Relaxed structures: Ia-3 Tm2O3(110) on I-42d CaGeN2(100)

1 cell of Tm2O3(110) on 2 of CaGeN2(100), with [1-11] along [011]; the film is strained by +4.9% and −3.5% in the plane and −0.9% along its normal. The learned potential PET-MAD placed the film on the substrate, for up to three pairs of terminations. DFT then relaxed up to 6 Å on each side of the interface, with the rest of the substrate held and the rest of the film rigid, and the same atoms of each slab alone.

The interface (28 Ca, 28 Ge, 56 N, 60 O and 40 Tm atoms), relaxed in r2SCAN+rVV10:
212
Lattice="5.4352 7.0669 0 -5.4352 7.0669 0 0 0 51.2" pbc="T T F"
N 1.674 2.831 6.883
N -2.165 7.132 6.864
N 3.27 7.132 6.864
N 1.674 9.897 6.883
Ca -2.5 5.045 7.6
Ca 2.936 5.045 7.6
Ca -0.014 0.143 7.666
Ca -0.014 7.21 7.666
Ge -2.644 8.629 7.699
Ge 2.791 8.629 7.699
Ge 0.416 3.284 8.039
Ge 0.416 10.351 8.039
N -1.181 2.614 8.522
N -1.181 9.681 8.522
N 0.994 4.641 9.082
N 0.994 11.708 9.082
N -3.591 8.305 9.318
N 1.845 8.305 9.318
N -1.36 6.224 9.568
N 4.075 6.224 9.568
Ca -2.732 10.514 10.43
Ca 2.703 10.514 10.43
Ge -0.032 5.347 10.51
Ge -2.743 7.098 10.487
Ge 2.692 7.098 10.487
Ge -0.032 12.414 10.51
Ca -0.038 1.644 10.605
Ca -0.038 8.711 10.605
N -4.12 6.244 11.423
N 1.315 6.245 11.423
N -0.933 4.351 11.81
N -0.933 11.418 11.81
N -1.814 7.874 11.917
N 3.622 7.875 11.917
N 1.359 2.65 12.29
N 1.359 9.717 12.29
Ca 0 0 13.219
Ge 0 3.533 13.219
Ca -2.718 5.3 13.219
Ca 2.718 5.3 13.219
Ca 0 7.067 13.219
Ge -2.718 8.834 13.219
Ge 2.718 8.834 13.219
Ge 0 10.6 13.219
N -1.359 2.65 14.147
N -1.359 9.717 14.147
N 0.928 4.417 14.577
N -3.646 7.95 14.577
N 1.789 7.95 14.577
N 0.928 11.484 14.577
N -1.359 6.183 15.008
N 4.076 6.184 15.008
Ca 0 1.767 15.936
Ca -2.718 3.533 15.936
Ca 2.718 3.533 15.936
Ge 0 5.3 15.936
Ge -2.718 7.067 15.936
Ge 2.718 7.067 15.936
Ca 0 8.834 15.936
Ge 0 12.367 15.936
N -4.076 6.183 16.865
N 1.359 6.184 16.865
N -0.929 4.417 17.295
N -1.789 7.95 17.295
N 3.646 7.95 17.295
N -0.929 11.484 17.295
N 1.359 2.65 17.725
N 1.359 9.717 17.725
Ca 0 0 18.654
Ge 0 3.533 18.654
Ca -2.718 5.3 18.654
Ca 2.718 5.3 18.654
Ca 0 7.067 18.654
Ge -2.718 8.834 18.654
Ge 2.718 8.834 18.654
Ge 0 10.6 18.654
N -1.359 2.65 19.582
N -1.359 9.717 19.582
N 0.901 4.458 20.009
N -3.676 7.962 19.991
N 1.755 7.953 19.983
N 0.895 11.523 20.002
N -1.326 6.33 20.464
N 4.113 6.37 20.482
Ge -0.032 5.338 21.358
Ge -2.772 7.076 21.358
Ge 2.647 7.098 21.379
Ca -0.051 8.51 21.424
Ca -2.836 10.386 21.355
Ca 2.618 10.434 21.363
Ge -0.041 12.396 21.353
Ca -0.068 1.327 21.465
N -4.12 6.191 22.28
N 1.29 6.222 22.304
N -2.021 8.315 22.561
N 3.355 8.375 22.585
N -1.174 11.593 22.611
N -1.153 4.558 22.68
N 1.054 2.672 23.489
N 1.104 9.823 23.511
Ge -0.608 3.263 23.754
Ge -0.535 10.458 23.8
Ge -2.924 8.66 24.107
Ca 2.211 5.132 24.215
Ca -3.05 5.244 24.162
Ge 2.481 8.639 24.183
N -1.745 2.767 25.05
N -1.814 9.97 24.95
N -3.107 7.269 25.246
N 2.002 7.281 25.255
Ca -0.351 7.636 25.251
Ca 0.207 1.196 25.857
O 1.622 4.756 27.032
O -1.55 5.201 26.996
Tm 2.84 6.563 27.203
O -0.896 8.389 27.198
Tm -2.186 10.311 27.235
Tm -2.195 3.197 27.331
O -1.013 12.199 27.41
Tm -2.581 7.027 27.54
O 4.15 8.27 27.497
O -3.855 8.932 27.53
Tm 0.139 5.202 28.647
O 1.53 10.214 28.635
O 1.598 6.943 28.87
O -4.2 6.585 28.983
Tm 0.166 1.459 29.122
O -1.004 3.405 29.126
Tm 0.085 8.52 29.124
O -1.39 10.119 29.34
Tm 0.087 11.84 29.266
O -1.287 6.775 29.401
Tm 2.841 10.07 30.647
O 1.184 4.871 30.662
O -3.813 8.736 30.745
O 4.124 8.207 30.813
Tm -2.934 6.727 30.889
Tm 2.461 6.737 30.905
O -1.297 12.389 30.966
O 1.235 8.643 31.084
Tm -2.609 10.512 31.122
O 1.583 11.794 31.053
Tm 0.087 1.667 32.444
O -1.414 3.405 32.449
O -1.293 6.685 32.366
O -1.01 10.103 32.607
Tm 0.114 4.978 32.7
Tm 0.114 12.045 32.699
O -4.198 6.921 32.79
O 1.521 3.271 33.031
O 1.64 6.553 32.95
Tm 0.139 8.288 32.952
O -0.978 1.339 34.341
Tm -2.596 6.534 34.266
O -1.37 12.294 34.322
O 1.524 11.73 34.421
Tm -2.249 3.225 34.514
Tm -2.273 10.289 34.51
O 1.528 8.847 34.605
O -0.961 5.09 34.69
O -1.363 8.28 34.699
Tm 2.824 6.968 34.763
O 1.527 3.152 35.995
O -3.786 6.932 36.08
Tm 0.126 12.274 36.068
O 1.237 6.569 36.241
Tm 0.113 1.444 36.328
Tm 0.115 8.509 36.328
O -1.005 10.451 36.415
O -1.421 3.023 36.576
Tm 0.101 4.747 36.587
O 4.136 6.804 36.661
Tm -2.595 10.054 37.891
O -1.301 8.176 38.049
O 1.591 8.742 37.957
O 1.188 11.935 37.966
Tm -2.96 6.732 38.142
Tm 2.501 6.732 38.145
O -1.296 5.295 38.234
O 1.597 4.728 38.334
O -4.228 8.617 38.315
Tm -2.612 3.423 38.391
O 4.153 6.723 39.682
Tm 0.07 8.723 39.776
O -1.435 10.461 39.783
O -1.035 3.035 39.965
Tm 0.09 4.97 40.029
Tm 0.13 12.047 40.02
O 1.232 6.91 40.091
Tm 0.16 1.227 40.272
O -3.747 6.556 40.323
O 1.537 10.31 40.39
Tm 2.777 6.559 41.652
O -1.001 8.386 41.73
O 1.514 4.65 41.751
O -1.348 5.197 41.775
Tm -2.253 10.283 41.917
Tm -2.29 3.208 42.035
O -0.943 12.185 42.032
O 4.122 8.27 42.125
O -3.919 8.797 42.073
Tm -2.642 6.896 42.379
O 1.602 6.966 43.438
O 1.433 10.316 43.412
Tm 0.114 5.247 43.475
Tm 0.121 1.463 43.662
Tm 0.048 8.505 43.667
O -0.765 3.35 43.924
O -4.333 6.612 43.902
Tm 0.047 11.792 43.891
O -1.428 10.199 43.99
O -1.214 6.814 44.068

The strained slab of Ia-3 Tm2O3(110) alone (60 O and 40 Tm atoms), relaxed in r2SCAN+rVV10:
100
Lattice="5.4352 7.0669 0 -5.4352 7.0669 0 0 0 30.72" pbc="T T F"
O -1.563 5.158 6.98
O 1.638 4.729 7.1
Tm 2.881 6.467 7.106
O -0.945 8.514 7.064
O 3.958 8.323 7.207
Tm -2.24 3.222 7.329
Tm -2.224 10.26 7.349
Tm -2.463 7.024 7.508
O -3.736 8.816 7.47
O -1.063 12.197 7.49
Tm 0.142 5.161 8.579
O 1.524 10.215 8.602
O 1.65 6.928 8.748
Tm 0.137 1.356 8.831
O -4.158 6.518 8.891
O -1.013 3.341 9.031
Tm 0.118 8.507 8.97
O -1.278 6.803 9.298
O -1.382 10.071 9.324
Tm 0.103 11.819 9.269
O 1.163 4.854 10.583
O -3.888 8.717 10.598
Tm 2.841 10.015 10.582
O 4.112 8.162 10.691
Tm -2.964 6.73 10.805
Tm 2.453 6.71 10.818
O -1.319 12.35 10.913
O 1.215 8.604 10.987
O 1.594 11.772 11
Tm -2.655 10.469 11.056
O -1.314 6.651 12.282
Tm 0.066 1.632 12.359
O -1.435 3.37 12.365
O -1.031 10.068 12.523
Tm 0.093 4.943 12.615
Tm 0.093 12.01 12.614
O -4.219 6.887 12.705
O 1.5 3.236 12.947
O 1.619 6.518 12.866
Tm 0.118 8.254 12.868
Tm -2.617 6.5 14.181
O -1.391 12.259 14.237
O -0.999 1.305 14.256
O 1.503 11.695 14.337
Tm -2.271 3.19 14.43
Tm -2.294 10.254 14.426
O 1.507 8.812 14.521
O -0.982 5.055 14.606
O -1.384 8.246 14.615
Tm 2.803 6.933 14.679
O 1.506 3.118 15.91
O -3.807 6.897 15.996
Tm 0.104 12.239 15.984
Tm 0.092 1.409 16.244
O 1.216 6.534 16.157
Tm 0.094 8.475 16.244
O -1.026 10.416 16.331
O -1.442 2.988 16.492
Tm 0.08 4.713 16.503
O 4.115 6.769 16.576
Tm -2.616 10.019 17.807
O 1.57 8.708 17.873
O 1.167 11.9 17.882
O -1.322 8.142 17.965
O -1.317 5.26 18.15
Tm -2.981 6.697 18.058
Tm 2.48 6.698 18.061
O -4.249 8.582 18.23
O 1.576 4.693 18.25
Tm 2.802 10.455 18.306
O 4.132 6.689 19.598
Tm 0.049 8.688 19.692
O -1.456 10.426 19.699
O -1.056 3 19.881
Tm 0.069 4.936 19.945
Tm 0.109 12.012 19.935
O 1.211 6.875 20.007
Tm 0.139 1.193 20.188
O -3.768 6.522 20.239
O 1.516 10.275 20.305
Tm 2.756 6.524 21.568
O -1.022 8.351 21.646
O 1.493 4.616 21.667
O -1.369 5.162 21.691
Tm -2.274 10.249 21.833
O -0.964 12.15 21.948
Tm -2.312 3.173 21.951
O 4.1 8.235 22.041
O -3.941 8.762 21.988
Tm -2.663 6.862 22.295
O 1.412 10.282 23.328
Tm 0.093 5.212 23.391
O 1.581 6.931 23.353
Tm 0.1 1.429 23.578
Tm 0.027 8.47 23.583
O -0.786 3.316 23.84
O -4.354 6.578 23.818
Tm 0.026 11.758 23.806
O -1.449 10.165 23.906
O -1.235 6.779 23.983

The interface (28 Ca, 28 Ge, 56 N, 60 O and 40 Tm atoms), relaxed in r2SCAN+rVV10:
212
Lattice="5.4352 7.0669 0 -5.4352 7.0669 0 0 0 51.2" pbc="T T F"
N 1.674 2.831 6.898
N -2.165 7.132 6.879
N 3.27 7.132 6.879
N 1.674 9.897 6.898
Ca -2.5 5.045 7.614
Ca 2.936 5.045 7.614
Ca -0.014 0.143 7.681
Ca -0.014 7.21 7.681
Ge -2.644 8.629 7.714
Ge 2.791 8.629 7.714
Ge 0.416 3.284 8.054
Ge 0.416 10.351 8.054
N -1.181 2.614 8.537
N -1.181 9.681 8.537
N 0.994 4.641 9.097
N 0.994 11.708 9.097
N -3.591 8.305 9.332
N 1.845 8.305 9.332
N -1.36 6.224 9.583
N 4.075 6.224 9.583
Ca -2.732 10.514 10.444
Ca 2.703 10.514 10.444
Ge -0.032 5.347 10.525
Ge -2.743 7.098 10.502
Ge 2.692 7.098 10.502
Ge -0.032 12.414 10.525
Ca -0.038 1.644 10.62
Ca -0.038 8.711 10.62
N -4.12 6.244 11.438
N 1.315 6.245 11.438
N -0.933 4.351 11.824
N -0.933 11.418 11.824
N -1.814 7.874 11.932
N 3.622 7.875 11.932
N 1.359 2.65 12.305
N 1.359 9.717 12.305
Ca 0 0 13.233
Ge 0 3.533 13.233
Ca -2.718 5.3 13.233
Ca 2.718 5.3 13.233
Ca 0 7.067 13.233
Ge -2.718 8.834 13.233
Ge 2.718 8.834 13.233
Ge 0 10.6 13.233
N -1.359 2.65 14.162
N -1.359 9.717 14.162
N 0.928 4.417 14.592
N -3.646 7.95 14.592
N 1.789 7.95 14.592
N 0.928 11.484 14.592
N -1.359 6.183 15.023
N 4.076 6.184 15.023
Ca 0 1.767 15.951
Ca -2.718 3.533 15.951
Ca 2.718 3.533 15.951
Ge 0 5.3 15.951
Ge -2.718 7.067 15.951
Ge 2.718 7.067 15.951
Ca 0 8.834 15.951
Ge 0 12.367 15.951
N -4.076 6.183 16.88
N 1.359 6.184 16.88
N -0.929 4.417 17.31
N -1.789 7.95 17.31
N 3.646 7.95 17.31
N -0.929 11.484 17.31
N 1.359 2.65 17.74
N 1.359 9.717 17.74
Ca 0 0 18.669
Ge 0 3.533 18.669
Ca -2.718 5.3 18.669
Ca 2.718 5.3 18.669
Ca 0 7.067 18.669
Ge -2.718 8.834 18.669
Ge 2.718 8.834 18.669
Ge 0 10.6 18.669
N -1.359 2.65 19.597
N -1.359 9.717 19.597
N -3.675 7.871 19.923
N 0.901 4.47 19.998
N 1.778 7.937 20.027
N 0.914 11.475 20.065
N 4.11 6.274 20.496
N -1.272 6.404 20.515
Ge -2.757 7.144 21.349
Ca 2.679 3.589 21.416
Ge 0 5.35 21.364
Ge 2.68 7.043 21.417
Ca -0.088 8.563 21.383
Ca 2.638 10.314 21.352
Ge 0.01 12.418 21.405
Ca 0.017 1.393 21.502
N 1.406 6.051 22.346
N -4.114 6.301 22.303
N -2.134 8.557 22.415
N -1.127 4.471 22.567
N 3.437 8.276 22.609
N -1.074 11.704 22.801
N 1.09 9.721 23.389
N 1.079 2.622 23.766
Ge -0.528 3.381 23.799
Ge -0.479 10.425 23.857
Ca -3.158 5.117 24.111
Ge -2.756 8.602 24.116
Ge 2.487 8.662 24.121
Ca 2.328 5.13 24.445
N -1.83 2.918 24.938
N -2.556 7.067 25.028
N -1.634 9.835 25.09
N 2.127 7.397 25.354
Ca -0.057 1.097 25.526
Ca -0.251 7.75 25.503
O 2.174 4.772 26.872
O 1.429 11.944 26.872
O -3.978 8.386 27.05
Tm -2.428 3.319 27.105
Tm -2.664 6.61 27.242
Tm 2.845 6.721 27.378
O 4.133 8.534 27.398
Tm -2.486 9.911 27.401
O -1.168 4.921 27.52
O -1.058 8.102 27.543
O 1.373 6.846 28.842
Tm 0.217 1.127 28.875
Tm 0.467 4.86 28.942
O 1.804 9.997 28.889
O 4.317 6.291 28.988
Tm 0.535 11.875 28.965
O -1.124 10.448 29.105
O 1.442 2.938 29.166
O -3.678 6.668 29.23
Tm 0.116 8.595 29.299
O -1.129 4.78 30.482
O -1.039 1.517 30.641
Tm 2.898 6.84 30.632
O -1.466 8.213 30.781
Tm -2.551 10.183 30.833
O 1.744 5.041 30.93
Tm 2.862 10.146 30.877
Tm -2.574 6.372 31.106
O 1.342 11.714 31.094
O 1.462 8.421 31.191
Tm 0.167 4.636 32.414
O 3.95 6.517 32.489
O -1.081 10.391 32.48
O 1.462 2.758 32.572
Tm -0.198 1.313 32.665
Tm -0.172 8.381 32.668
O -1.465 3.199 32.837
O -3.969 6.943 32.757
O -1.075 6.376 32.857
Tm 0.15 12.139 32.913
O 1.47 8.334 34.147
O 1.349 5.053 34.23
Tm -2.586 10.382 34.225
O 1.752 11.752 34.388
Tm -2.558 6.626 34.48
Tm 2.876 6.626 34.481
O -1.435 8.57 34.571
O 4.403 8.201 34.731
Tm 2.901 9.937 34.733
O -1.152 11.987 34.812
Tm 0.167 8.183 36.047
O 1.784 2.988 36.122
O -4.042 6.876 36.103
O -1.149 6.311 36.202
Tm 0.513 4.873 36.295
Tm 0.489 11.937 36.291
O -1.145 3.429 36.386
Tm 0.151 1.55 36.544
O 1.801 6.738 36.471
O 1.4 9.929 36.48
Tm -2.547 6.855 37.849
O -1.146 11.868 37.776
O -1.024 8.58 37.861
O 4 8.218 38.022
Tm -2.559 10.16 38.109
Tm 2.877 10.158 38.109
O -3.678 5.033 38.196
O 1.341 4.672 38.357
Tm 2.864 6.396 38.368
O -3.972 8.452 38.442
Tm 0.141 11.71 39.74
O -1.068 3.313 39.793
O -1.461 6.488 39.81
O 1.468 9.824 39.862
Tm -0.146 1.304 40.009
Tm -0.205 8.381 39.981
O 1.481 6.932 40.126
Tm 0.202 5.06 40.234
O 4.328 6.394 40.201
O -1.507 10.255 40.219
O -3.923 8.34 41.569
Tm 2.864 10.322 41.57
O 1.361 12.083 41.558
O 1.751 4.689 41.851
Tm -2.532 6.598 41.882
Tm 2.918 6.66 42.029
O 4.089 8.576 41.969
O -0.945 8.171 42.129
O -1.134 4.864 42.24
Tm -2.474 9.963 42.314
Tm 0.313 1.03 43.435
O 1.773 9.95 43.448
O 4.469 6.281 43.462
Tm 0.499 4.806 43.622
Tm 0.581 11.896 43.618
O 1.35 6.748 43.758
O -3.546 6.605 43.854
Tm 0.246 8.604 43.873
O -1.011 10.356 43.883
O 1.253 2.89 43.989

The strained slab of Ia-3 Tm2O3(110) alone (60 O and 40 Tm atoms), relaxed in r2SCAN+rVV10:
100
Lattice="5.4352 7.0669 0 -5.4352 7.0669 0 0 0 30.72" pbc="T T F"
O -3.934 8.259 6.945
O 1.351 11.983 7.031
O 2.029 4.683 7.124
O 3.797 8.514 7.175
Tm 2.805 10.415 7.162
Tm -2.682 6.603 7.377
Tm 2.863 6.581 7.361
Tm -2.637 9.824 7.545
O -1.273 4.816 7.602
O -1.172 8.133 7.58
Tm 0.077 1.123 8.592
O 1.39 6.86 8.794
Tm 0.47 4.839 8.895
O 4.246 6.302 8.896
O 1.749 10.019 8.921
Tm 0.465 11.885 9.031
O 1.348 2.831 9.17
O -3.752 6.707 9.238
O -1.184 10.453 9.169
Tm 0.059 8.578 9.267
O -1.168 4.783 10.494
O -1.073 1.49 10.567
Tm 2.849 6.848 10.615
O -1.496 8.193 10.777
O 1.709 5.015 10.895
Tm -2.613 10.141 10.854
Tm 2.853 10.137 10.874
Tm -2.615 6.366 11.109
O 1.318 11.71 11.113
O 1.43 8.405 11.187
Tm 0.126 4.625 12.41
O 3.909 6.507 12.485
O -1.122 10.381 12.476
O 1.421 2.748 12.568
Tm -0.239 1.303 12.661
Tm -0.213 8.371 12.664
O -1.506 3.188 12.834
O -4.01 6.933 12.753
O -1.116 6.366 12.853
Tm 0.109 12.128 12.91
O 1.429 8.323 14.143
O 1.308 5.043 14.226
Tm -2.627 10.372 14.221
O 1.711 11.741 14.385
Tm -2.599 6.616 14.476
Tm 2.835 6.616 14.477
O -1.476 8.56 14.567
O 4.362 8.191 14.727
Tm 2.86 9.927 14.729
O -1.193 11.976 14.808
Tm 0.126 8.172 16.043
O 1.743 2.978 16.118
O -4.083 6.865 16.099
O -1.19 6.301 16.198
Tm 0.472 4.863 16.292
Tm 0.448 11.927 16.288
O -1.186 3.418 16.383
Tm 0.11 1.539 16.541
O 1.76 6.728 16.467
O 1.359 9.919 16.476
Tm -2.588 6.845 17.845
O -1.187 11.857 17.772
O -1.065 8.57 17.857
O 3.959 8.207 18.018
Tm -2.6 10.149 18.105
Tm 2.836 10.148 18.105
O -3.719 5.022 18.192
O 1.3 4.661 18.354
Tm 2.823 6.386 18.364
O -4.013 8.442 18.438
Tm 0.1 11.7 19.736
O -1.109 3.302 19.789
O -1.502 6.477 19.806
O 1.427 9.814 19.858
Tm -0.187 1.294 20.005
Tm -0.246 8.371 19.977
O 1.44 6.922 20.122
Tm 0.161 5.05 20.231
O 4.287 6.383 20.198
O -1.548 10.245 20.215
O -3.964 8.329 21.565
Tm 2.823 10.312 21.566
O 1.32 12.072 21.555
O 1.71 4.678 21.847
Tm -2.573 6.588 21.878
Tm 2.877 6.65 22.025
O 4.048 8.565 21.965
O -0.986 8.161 22.125
O -1.175 4.853 22.236
Tm -2.515 9.953 22.31
Tm 0.272 1.02 23.431
O 1.732 9.94 23.444
O 4.428 6.271 23.458
Tm 0.458 4.796 23.619
Tm 0.54 11.886 23.614
O 1.309 6.737 23.755
O -3.587 6.595 23.85
Tm 0.205 8.594 23.869
O -1.052 10.345 23.88
O 1.212 2.88 23.985

The interface (28 Ca, 28 Ge, 56 N, 60 O and 40 Tm atoms), relaxed in r2SCAN+rVV10:
212
Lattice="5.4352 7.0669 0 -5.4352 7.0669 0 0 0 51.2" pbc="T T F"
N -3.566 6.686 6.813
N 1.869 6.686 6.813
N -2.493 7.184 7.051
N 2.942 7.184 7.051
Ca -0.185 7.27 8.098
Ca 5.25 7.271 8.098
Ge 0.013 3.68 8.214
Ge 0.013 10.747 8.214
Ca -2.723 4.976 8.275
Ca 2.712 4.976 8.275
Ge -2.887 8.978 8.25
Ge 2.548 8.978 8.25
N -1.292 2.555 9.022
N -1.292 9.622 9.022
N -3.675 7.99 9.611
N 1.76 7.99 9.611
N 0.962 4.194 9.771
N 0.962 11.261 9.771
N -1.342 6.134 9.96
N 4.093 6.134 9.96
Ca 0.062 1.824 10.932
Ge -2.698 7.062 10.915
Ge 2.738 7.063 10.915
Ca 0.062 8.891 10.932
Ge 0.029 5.295 10.965
Ca -2.637 10.464 11.044
Ca 2.798 10.464 11.044
Ge 0.029 12.361 10.965
N -4.059 6.212 11.866
N 1.376 6.212 11.866
N -0.917 4.46 12.335
N -1.778 8.003 12.255
N 3.657 8.003 12.255
N -0.917 11.527 12.335
N 1.359 2.65 12.741
N 1.359 9.717 12.741
Ca 0 0 13.669
Ge 0 3.533 13.669
Ca -2.718 5.3 13.669
Ca 2.718 5.3 13.669
Ca 0 7.067 13.669
Ge -2.718 8.834 13.669
Ge 2.718 8.834 13.669
Ge 0 10.6 13.669
N -1.359 2.65 14.598
N -1.359 9.717 14.598
N 0.928 4.417 15.028
N -3.646 7.95 15.028
N 1.789 7.95 15.028
N 0.928 11.484 15.028
N -1.359 6.183 15.459
N 4.076 6.184 15.459
Ca 0 1.767 16.387
Ca -2.718 3.533 16.387
Ca 2.718 3.533 16.387
Ge 0 5.3 16.387
Ge -2.718 7.067 16.387
Ge 2.718 7.067 16.387
Ca 0 8.834 16.387
Ge 0 12.367 16.387
N -4.076 6.183 17.316
N 1.359 6.184 17.316
N -0.929 4.417 17.746
N -1.789 7.95 17.746
N 3.646 7.95 17.746
N -0.929 11.484 17.746
N 1.359 2.65 18.176
N 1.359 9.717 18.176
Ca 0 0 19.105
Ge 0 3.533 19.105
Ca -2.718 5.3 19.105
Ca 2.718 5.3 19.105
Ca 0 7.067 19.105
Ge -2.718 8.834 19.105
Ge 2.718 8.834 19.105
Ge 0 10.6 19.105
N -1.359 2.65 20.033
N -1.359 9.717 20.033
N -3.657 7.842 20.337
N 1.791 7.886 20.44
N 0.92 4.381 20.507
N 0.981 11.378 20.53
N 4.124 6.109 20.877
N -1.34 6.156 20.931
Ge -2.724 7.106 21.745
Ge 2.772 7.013 21.753
Ca 0.049 9.004 21.844
Ge 0.06 12.356 21.842
Ca 0.138 1.739 21.875
Ca -2.574 3.412 21.857
Ge 0.049 5.356 21.857
Ca -2.664 10.654 21.864
N -4.128 6.342 22.727
N -1.953 8.44 22.733
N 1.54 6.043 22.8
N 3.62 8.2 22.939
N -0.857 11.337 23.112
N -0.909 4.438 23.247
N 1.442 9.827 23.969
N 1.31 2.653 24.102
Ca -3.061 5.202 24.446
Ge 2.509 8.428 24.356
Ge -2.504 8.727 24.415
Ge 0.361 4.162 24.503
Ge -0.227 10.467 24.624
Ca 3.084 5.36 24.787
Ca 0.058 0.526 24.974
N -2.88 7.273 25.412
N 0.15 12.102 25.567
N 3.106 7.54 25.742
N 0.802 5.019 25.983
Ca -0.783 6.947 26.388
O 0.491 12.014 27.038
O 0.354 1.274 27.179
Tm 1.802 2.994 27.211
O 0.778 8.507 27.32
O 3.11 4.685 27.46
Tm 2.002 6.605 27.453
Tm -3.591 6.772 27.54
O -2.145 5.117 27.559
Tm 1.85 10.333 27.652
O -2.224 8.439 27.9
O 0.32 6.44 28.939
Tm -0.876 12.152 28.944
O 0.77 3.259 29.047
Tm -0.512 1.373 29.178
O 3.278 6.954 29.156
Tm -0.504 8.476 29.192
O 3.258 9.875 29.257
O 0.477 10.466 29.321
Tm -0.898 4.694 29.359
O -4.724 6.557 29.418
O -2.153 8.491 30.727
O 3.387 4.686 30.766
Tm 1.851 6.423 30.776
O -2.449 5.077 30.905
Tm 1.854 3.12 31.029
Tm 1.885 10.207 31.022
O 0.754 8.268 31.09
O 0.331 1.556 31.268
O 0.435 4.847 31.326
Tm -3.588 6.899 31.282
O -2.098 2.885 32.642
Tm -0.849 8.64 32.577
O 2.934 6.759 32.651
O 0.445 10.518 32.734
Tm -1.188 4.895 32.83
Tm -1.214 11.963 32.827
O 0.45 13.4 32.919
O -2.092 6.9 33.02
O -2.481 10.078 33
Tm -0.866 1.138 33.076
O 0.453 4.942 34.31
O 0.333 8.223 34.392
Tm 1.833 9.961 34.387
O 0.736 1.525 34.551
Tm -3.575 6.65 34.642
Tm 1.86 6.65 34.643
O -2.451 4.706 34.733
Tm 1.885 3.339 34.896
O 3.386 5.075 34.894
O 3.267 8.357 34.974
Tm -0.85 5.093 36.209
O 0.768 10.288 36.284
O 0.376 13.467 36.265
O -2.165 6.965 36.364
Tm -0.527 1.339 36.454
Tm -0.503 8.403 36.458
O -2.161 9.847 36.549
O 0.383 3.347 36.642
O 0.785 6.538 36.633
Tm -0.866 11.727 36.707
O 3.273 8.476 37.938
O -2.04 4.696 38.023
Tm -3.564 6.421 38.011
O 2.983 5.059 38.184
Tm 1.861 3.118 38.271
Tm 1.86 10.184 38.271
O 0.741 1.177 38.358
Tm 1.847 6.88 38.53
O 0.325 8.605 38.52
O 0.447 11.891 38.604
Tm -0.875 1.566 39.903
O 0.452 3.452 40.024
O -2.478 6.789 39.972
O -2.084 9.964 39.955
Tm -1.221 4.895 40.143
Tm -1.162 11.972 40.172
O 0.465 6.344 40.288
O 3.312 6.883 40.364
Tm -0.814 8.216 40.397
O 2.912 10.088 40.381
O 0.344 1.193 41.721
Tm 1.848 2.954 41.732
O 0.496 12.004 41.731
Tm -3.549 6.678 42.044
O 0.734 8.588 42.013
O 3.072 4.701 42.131
Tm 1.901 6.616 42.191
O -1.962 5.105 42.291
O -2.15 8.412 42.403
Tm 1.945 10.38 42.476
O 0.757 3.326 43.61
O 3.452 6.995 43.624
Tm -0.703 12.246 43.597
Tm -0.435 1.38 43.78
Tm -0.517 8.47 43.785
O 0.334 6.529 43.921
O -2.027 2.921 44.046
Tm -0.77 4.672 44.036
O -4.562 6.671 44.016
O 0.237 10.386 44.151
